Relaxed structures from a DFT study of an O vacancy near the interface of amorphous Al2O3 on amorphous InGa3Zn2O8

They can include metastable forms and reference structures, such as a clean host or a free molecule. Learned potentials proposed many of the starting structures, and made any amorphous part.

A periodic cell (Al104Ga60In20O315Zn40, charge +1, net moment 1 μB), relaxed in HSE06:
539
Lattice="11 11 0 -11 11 0 0 0 25.3497" pbc="T T T"
Ga -2.622 3.93 0.22
O -3.144 9.359 0.217
O 7.878 9.363 0.216
Ga -2.638 14.912 0.223
O 0.282 9.902 0.271
O 0.3 20.902 0.286
In 2.532 3.884 0.415
In 2.537 14.894 0.382
Zn -3.529 11.284 0.646
Zn 3.598 11.679 0.648
O -5.399 7.189 0.7
O 5.625 7.201 0.721
Zn 7.539 11.299 0.673
Zn -7.395 11.68 0.674
Ga -1.418 9.076 0.912
Ga -5.458 16.235 0.924
Ga 5.545 16.229 0.939
Ga -1.401 20.089 0.912
Ga 3.441 7.332 0.967
Ga 3.463 18.331 0.981
O 3.69 5.465 1.114
O -2.032 16.496 1.058
O 3.689 16.458 1.121
O -2.043 5.484 1.151
In -0.016 6.184 1.241
O 1.517 7.713 1.172
O -5.182 14.182 1.208
O 5.81 14.183 1.188
In -0.008 17.192 1.202
O 1.531 18.714 1.179
O -2.007 2.86 1.604
O 2.992 13.302 1.643
Zn -0.094 13.898 1.635
Zn -0.06 2.876 1.677
O 3.29 10.121 1.728
O 0.352 12.013 1.697
O -7.993 13.303 1.689
O -2.056 13.885 1.656
O 0.362 0.991 1.751
O -7.712 10.138 1.771
Zn -9.55 9.669 1.907
Zn 1.448 9.686 1.876
O -2.012 10.508 2.144
O 9.006 10.537 2.141
O -4.68 11.384 2.204
O 6.307 11.353 2.176
O -1.122 7.797 2.325
O 0.725 15.497 2.329
O -1.118 18.785 2.297
O 0.758 4.48 2.361
Ga -4.925 13.117 2.639
Ga 6.087 13.097 2.603
Zn -2.709 17.397 2.643
O 3.937 7.817 2.74
O -5.006 5.504 2.776
Zn -2.693 6.416 2.764
O -7.06 7.828 2.762
O -5.004 16.509 2.755
O -3.762 7.997 3.072
O 7.272 8.002 3.058
Ga -0.692 11.39 3.065
Ga 10.31 11.378 3.145
Ga 5.632 7.295 3.25
Zn -2.316 3.701 3.269
Ga -5.386 7.271 3.321
Ga 3.87 9.907 3.436
In -3.699 9.993 3.441
In 7.316 10.007 3.446
Ga 2.866 13.024 3.426
Zn -2.249 14.583 3.412
Ga -7.136 9.901 3.479
Ga -8.116 13.018 3.474
O 0.384 9.851 3.591
O 0.363 20.805 3.617
O 4.693 13.53 3.84
O 0.935 6.735 3.885
O 7.318 13.443 3.931
O -6.301 13.558 3.887
Zn -6.249 15.596 3.875
Zn 4.768 15.567 3.891
O 0.932 17.741 3.938
Ga -0.296 8.095 3.958
Ga -0.342 19.054 3.957
Ga 1.281 4.834 4.095
O 2.874 11.365 4.121
O -3.77 13.389 4.116
Ga 1.291 15.804 4.054
Zn 2.771 7.179 4.239
O -8.148 11.362 4.165
O -1.06 12.831 4.188
O -2.348 16.288 4.249
O -0.952 1.816 4.316
O -2.308 5.253 4.314
Zn 2.784 18.174 4.293
O -5.555 9.828 4.401
O 5.444 9.794 4.357
O 1.86 14.009 4.532
O 1.839 2.992 4.582
O 3.127 5.283 4.686
O 3.132 16.272 4.652
O -8 8.936 5.045
O 3.003 8.922 5.002
O -2.469 10.605 5.037
O 8.625 10.671 4.957
O 5.316 7.247 5.128
Zn -9.405 10.311 5.13
Zn 1.622 10.339 5.118
O -5.781 7.25 5.161
Ga 8.326 12.523 5.211
Ga -2.549 12.437 5.252
Ga 5.477 13.452 5.561
Ga -5.31 13.556 5.559
O 5.897 15.255 5.616
O -5.109 15.389 5.574
O -1.13 18.924 5.607
O -0.929 8.018 5.651
O 0.565 4.691 5.842
O 0.562 15.728 5.798
Zn -0.303 2.932 5.894
Ga 4.682 8.864 5.916
Ga -6.321 8.873 5.968
In -3.38 16.476 6.03
O 6.661 12.178 6.131
In -3.213 4.991 6.21
Zn 4.7 5.967 6.381
Zn 4.77 16.869 6.383
O -2.235 2.856 6.51
In 2.501 3.802 6.502
O -4.041 12.464 6.494
Zn -0.73 14.455 6.487
In 2.408 14.827 6.491
Zn -0.241 17.357 6.517
Zn -0.232 6.318 6.611
In -1.878 9.511 6.748
In 9.136 9.599 6.709
O 0.623 10.296 6.725
O 4.026 13.425 6.718
O -6.794 13.467 6.714
O 0.527 21.231 6.696
O 4.566 10.44 6.959
O -6.316 10.464 7.003
O 7.11 9.183 7.248
O -1.714 16.122 7.229
O -3.871 9.158 7.316
Ga 6.326 10.829 7.382
O 0.985 2.46 7.452
O -1.82 5.729 7.462
O 1.333 7.06 7.519
Ga -4.563 10.843 7.458
O 0.831 13.593 7.543
O 1.297 18.034 7.487
O -4.723 6.002 7.644
O -4.66 17.118 7.583
O 3.662 5.082 7.728
O 4.237 8.031 7.711
Zn 1.373 11.722 7.734
O 3.606 16.069 7.71
O -6.786 8.059 7.755
Ga 0.884 8.762 7.815
Zn -9.59 11.557 7.794
Ga 0.848 19.719 7.828
O 8.86 11.257 8.123
O -2.187 11.264 8.154
Ga -6.565 12.881 8.428
Ga 4.399 12.896 8.429
O -0.92 19.735 8.425
O -0.861 8.871 8.513
In 8.032 13.229 8.492
Ga -7.115 9.776 8.641
Ga 3.851 9.773 8.597
Zn 2.883 6.724 8.722
O 6.096 12.167 8.702
In -3.11 13.142 8.711
Zn 2.875 17.673 8.694
In -4.839 7.781 8.808
In 6.154 7.854 8.805
O -7.874 11.705 8.824
O 3.069 11.716 8.796
O -8.955 9.515 8.907
O -4.952 12.063 8.86
Ga -5.626 15.823 8.863
Ga 5.42 15.807 8.92
O 2.086 9.403 8.996
O -3.941 15.006 8.959
O -3.888 3.995 9.057
Ga 0.373 2.755 9.218
Zn -2.225 5.158 9.245
Zn -2.255 16.103 9.163
Ga 0.341 13.74 9.366
O -1.348 3.226 9.54
O 5.445 9.71 9.617
O -1.419 14.187 9.56
O -6.537 14.274 9.625
O 4.456 14.273 9.634
O 0.253 0.871 9.688
O -5.567 9.598 9.71
O 0.242 11.855 9.736
Ga 9.567 10.986 9.844
O 1.608 3.957 9.857
O 4.86 6.295 9.901
Ga -1.481 7.898 9.946
Ga -1.422 10.932 9.852
O 1.597 14.958 9.906
O -3.206 18.186 9.894
Ga -1.514 18.882 9.929
O -6.16 6.273 9.954
O -3.184 7.233 9.954
O -0.888 17.189 10.194
O -0.841 6.246 10.336
Zn 1.953 11.013 10.336
Zn -9.051 11.055 10.36
Zn 6.259 11.274 10.565
O -2.818 11.993 10.641
O 8.193 12.049 10.586
O 2.112 17.909 10.639
O 2.267 6.87 10.739
Zn -4.794 11.123 10.683
Ga 3.082 3.321 10.829
Ga 3.085 14.337 10.855
O -1.24 9.461 11.024
O -1.248 20.462 10.963
In 0.772 5.395 11.234
In 0.711 16.414 11.2
O -8.036 9.805 11.363
O 2.996 9.811 11.383
O -8.573 12.731 11.507
O 2.431 12.728 11.501
In -1.841 2.634 11.691
Ga 4.303 6.393 11.699
Zn -3.286 17.282 11.728
Zn -3.198 6.314 11.766
In -1.864 13.586 11.755
Ga 4.411 17.369 11.759
Ga 2.188 19.28 11.903
O 3.559 4.643 12.034
Ga 2.207 8.314 11.969
O -0.013 3.562 12.087
O -5.718 12.006 12.131
O 5.314 12.046 12.078
O -0.043 14.542 12.057
O -2.845 15.452 12.143
O 3.58 15.654 12.052
O -2.814 4.469 12.152
O 5.98 6.962 12.334
O -4.952 6.943 12.396
Zn -7.353 11.128 12.597
Zn 3.689 11.159 12.567
O -0.716 1.067 12.793
Ga 1.061 1.536 12.799
O -0.705 12.049 12.839
Ga 1.078 12.505 12.805
Ga -1.181 20.081 12.833
Ga -1.159 9.088 12.884
O -2.562 18.846 12.9
O 3.475 7.471 13.042
O -2.519 7.837 12.98
O 0.616 8.319 13.008
O 3.476 18.462 12.991
O 0.593 19.303 12.962
O 0.693 5.65 13.324
O 0.65 16.638 13.286
Ga 6.2 12.867 13.425
Ga 6.68 8.244 13.507
O 1.979 11.047 13.536
O -9.064 11.051 13.537
Ga -4.819 12.854 13.451
Ga -4.274 8.242 13.56
O -2.974 13.097 13.637
O 8.042 13.114 13.621
O -5.006 14.662 13.712
O 6.006 14.672 13.704
Al -3.167 4.1 13.846
Zn 4.127 4.158 13.778
O -4.429 10.038 13.801
O 6.545 10.037 13.781
Al -3.181 15.094 13.845
Al 0.147 15.052 13.838
Zn 4.135 15.144 13.79
Al 0.161 4.069 13.864
O 1.379 2.79 14.041
O 1.373 13.786 14.028
Al 0.728 7.067 14.308
Al 0.707 18.057 14.264
O 9.707 10.02 14.407
O -1.282 10.015 14.465
O -1.462 4.041 14.6
Ga -1.544 11.931 14.605
Ga 9.447 11.949 14.564
O -1.47 15.015 14.587
O -3.499 5.614 14.806
Al -7.257 7.505 14.837
O -3.498 16.616 14.791
Al 3.755 7.505 14.864
O 4.213 5.707 15.042
O 4.21 16.712 15.032
O -5.219 7.615 15.107
O 5.788 7.612 15.094
O -7.609 9.311 15.098
O 3.41 9.312 15.118
O 5.531 12.362 15.127
Al -8.977 10.478 15.173
Al 2.047 10.476 15.174
O -5.47 12.357 15.155
O 2.106 6.82 15.32
O -0.654 7.287 15.342
Al -4.508 10.838 15.342
Al 6.489 10.84 15.32
O 2.091 17.813 15.268
O -0.673 18.288 15.296
O 3.322 3.436 15.522
O 3.319 14.437 15.517
Al -5.115 5.797 15.644
Al -5.11 16.793 15.638
Al -2.214 6.498 15.74
Al -2.225 17.501 15.74
Al 1.51 2.518 15.819
Al 1.512 13.52 15.812
O 0.841 15.298 15.85
O -0.439 1.914 15.858
O 0.849 4.298 15.868
Al 2.553 5.133 15.872
O -2.916 11.376 15.926
O 8.086 11.375 15.902
O -0.427 12.912 15.878
Al 2.543 16.138 15.858
Al -1.029 20.001 15.906
Al -1.016 8.995 15.973
O 0.716 9.657 16.048
O 0.685 20.662 16.047
O -2.702 8.218 16.108
O -8.673 11.963 16.058
O 2.336 11.966 16.056
O -2.696 19.23 16.099
Al -6.178 13.708 16.188
Al 4.826 13.706 16.176
Al -1.142 3.57 16.381
Al -1.134 14.573 16.376
O -5.232 9.797 16.536
O 5.781 9.802 16.527
O -5.138 15.133 16.498
O 5.857 15.134 16.495
Al 6.636 8.22 16.742
Al -6.9 9.357 16.746
Al -4.37 8.216 16.756
Al 4.117 9.362 16.759
O -1.954 5.189 16.938
O -1.948 16.189 16.927
O -2.838 2.878 16.957
O -6.917 7.642 17
O 4.107 7.645 17.016
O -2.831 13.878 16.96
O -4.262 6.38 17.189
O -4.241 17.382 17.172
Al -3.618 4.427 17.368
Al -3.611 15.424 17.366
Al -2.952 12.22 17.487
Al 8.055 12.214 17.469
O 2.652 5.299 17.616
O -8.063 10.199 17.638
O 2.638 16.307 17.601
O 2.958 10.208 17.651
O -6.612 12.954 17.68
O 4.4 12.954 17.67
O 1.629 2.58 17.771
Al 1.212 9.632 17.777
O 1.635 13.585 17.765
Al 1.184 20.627 17.785
Al -8.237 12.031 17.921
Al 2.773 12.041 17.916
Al 2.935 6.973 18.148
O -0.724 9.13 18.101
Al 2.929 17.975 18.147
O -0.712 20.129 18.145
O -0.586 3.484 18.193
O 1.485 7.967 18.241
O -0.58 14.49 18.192
O 1.48 18.963 18.242
O -4.375 11.624 18.341
O 6.633 11.621 18.33
Al 1.28 4.342 18.354
Al 1.278 15.346 18.354
Al 0.019 1.821 18.538
O -4.07 8.539 18.482
O 6.929 8.537 18.47
O -1.537 11.836 18.476
O 9.46 11.833 18.477
Al 0.023 12.821 18.525
O 0.217 5.741 18.598
O -10.013 11.23 18.587
O 0.991 11.228 18.577
O 0.215 16.744 18.61
Al -3.656 6.839 18.941
Al -3.659 17.839 18.934
Al -1.441 5.072 18.953
Al -0.157 7.446 18.959
Al -1.441 16.073 18.956
Al -0.163 18.452 18.971
O -3.396 4.791 19.087
O -1.91 6.876 19.082
O -3.397 15.787 19.084
O -1.915 17.872 19.081
Al -5.776 12.556 19.221
Al 5.237 12.56 19.213
Al -1.44 10.27 19.335
Al -4.532 10.065 19.406
Al 6.476 10.068 19.389
Al 9.56 10.273 19.351
O -6.199 9.367 19.631
O 4.815 9.365 19.637
O -7.516 11.936 19.674
O 3.494 11.945 19.669
O 3.556 6.8 19.771
O 3.564 17.797 19.764
O 1.981 4.256 20.076
O -4.937 6.448 20.107
O 6.053 6.443 20.092
O -4.95 13.916 20.14
O 6.065 13.916 20.132
O 1.989 15.254 20.068
O 0.574 1.918 20.249
O -2.931 10.107 20.217
O 8.064 10.089 20.219
O 0.578 12.914 20.238
Al -9.916 11.171 20.479
Al 1.088 11.165 20.466
Al -4.764 15.704 20.527
Al 6.245 15.705 20.528
Al -5.998 7.845 20.618
Al 5.002 7.842 20.621
O -8.815 9.75 20.593
O 2.198 9.751 20.587
O -5.194 11.467 20.63
O 5.817 11.47 20.621
O -1.118 4.71 20.676
O 0.278 7.509 20.677
Al -7.137 10.468 20.675
Al 3.874 10.477 20.666
O -1.128 15.713 20.68
O 0.268 18.507 20.692
Al 3.038 5.504 20.825
O -0.457 10.337 20.762
Al 3.044 16.503 20.818
O -0.467 21.357 20.783
Al 1.412 14.04 21.239
Al 1.404 3.044 21.252
O 4.462 4.61 21.405
O 4.467 15.603 21.389
Al 0.137 5.838 21.529
Al 1.821 8.158 21.525
Al -4.334 12.819 21.483
Al 6.679 12.822 21.475
Al 0.14 16.83 21.533
Al 1.815 19.159 21.53
O -4.657 8.638 21.567
O 6.345 8.605 21.589
O 1.892 6.261 21.923
O -7.314 8.213 21.868
O 3.687 8.202 21.872
Al -3.287 9.597 21.879
Al 7.712 9.575 21.881
O 1.898 17.262 21.915
O -3.716 4.878 22.033
O -2.659 13.359 21.96
O 8.354 13.351 21.973
O -3.726 15.886 22.032
Al -2.027 4.221 22.146
Al -2.044 15.216 22.14
O 2.785 13.451 22.248
O -9.896 11.421 22.275
O 1.104 11.415 22.26
O -8.221 13.46 22.262
O 0.507 3.99 22.4
O 0.517 14.993 22.383
O -6.994 10.94 22.482
O 4.012 10.933 22.471
Al -0.276 10.187 22.576
Al 4.235 14.384 22.649
Al -0.275 21.189 22.592
O -1.806 9.069 22.709
Al -6.771 14.39 22.667
O -1.802 20.058 22.71
O -1.124 6.043 22.765
O -3.79 11.12 22.844
O 7.212 11.103 22.84
O 5.723 13.447 22.838
O -1.115 17.024 22.785
O -5.287 13.446 22.851
O 0.909 8.839 23.03
Al -8.425 11.832 23.042
Al 2.579 11.824 23.024
O 0.919 19.846 23.037
Al -4.337 5.774 23.434
O -5.9 6.417 23.413
Al -4.341 16.778 23.438
O 5.091 6.411 23.45
Al -1.665 7.485 23.535
Al -6.703 7.928 23.468
Al 4.299 7.93 23.472
Al -5.523 10.818 23.5
Al 5.478 10.816 23.5
Al -2.451 12.395 23.457
Al 8.542 12.364 23.457
Al -1.659 18.477 23.541
O -1.664 3.777 23.944
O -0.96 11.489 23.858
O 10.041 11.478 23.88
O -1.676 14.744 23.931
O -3.335 7.121 24.023
O -3.334 18.121 24.024
Al 0.099 3.97 24.074
O -5.528 9.156 24.121
O 5.472 9.157 24.13
Al 0.088 14.985 24.05
O -6.88 14.471 24.431
O 4.129 14.487 24.408
O -8.022 8.036 24.635
O 2.967 8.037 24.628
O -8.83 11.565 24.698
O 2.158 11.562 24.676
O -4.291 4.598 24.825
Al 1.13 8.399 24.77
Al -5.221 13.59 24.771
Al 5.78 13.589 24.758
O -4.306 15.586 24.82
Al 1.149 19.406 24.776
O -5.787 11.847 24.915
O 5.19 11.86 24.891
O -3.398 12.924 24.867
O 7.599 12.913 24.859
O 0.98 5.149 25.023
O -0.656 7.711 24.983
Al -4.353 8.189 25.041
Al 6.66 8.2 25.045
O 0.989 16.157 24.989
O -0.637 18.722 24.974
O 0.578 2.599 25.083
O 0.561 13.611 25.056
Al 0.46 0.755 25.232
Al 0.449 11.763 25.193
